Relaxed crystal structures

InNb6Te8 (R-3), relaxed in r2SCAN:
{"group": "R-3", "cell": {"a": 10.3, "c": 13.338}, "sites": [["In", "3a", 0, 0, 0], ["Nb", "18f", 0.0171, 0.1682, 0.3979], ["Te", "18f", 0.3298, 0.3059, 0.4234], ["Te", "6c", 0, 0, 0.2341]]}

Ni2Sb3Te (Pm), relaxed in r2SCAN:
{"group": "Pm", "cell": {"a": 5.266, "b": 3.912, "c": 6.287, "beta": 90.07}, "sites": [["Ni", "1a", 0, 0, 0], ["Ni", "1b", 0.5, 0.5, 0.4996], ["Sb", "1a", 0.221, 0, 0.6368], ["Sb", "1a", 0.7801, 0, 0.3647], ["Sb", "1b", 0.727, 0.5, 0.8561], ["Te", "1b", 0.282, 0.5, 0.1374]]}

InNb6Te8 (P-3), relaxed in r2SCAN:
{"group": "P-3", "cell": {"a": 10.808, "c": 3.671}, "sites": [["In", "1a", 0, 0, 0], ["Nb", "6g", 0.4882, 0.0998, 0.2487], ["Te", "6g", 0.3368, 0.2733, 0.2524], ["Te", "2d", "1/3", "2/3", 0.2506]]}
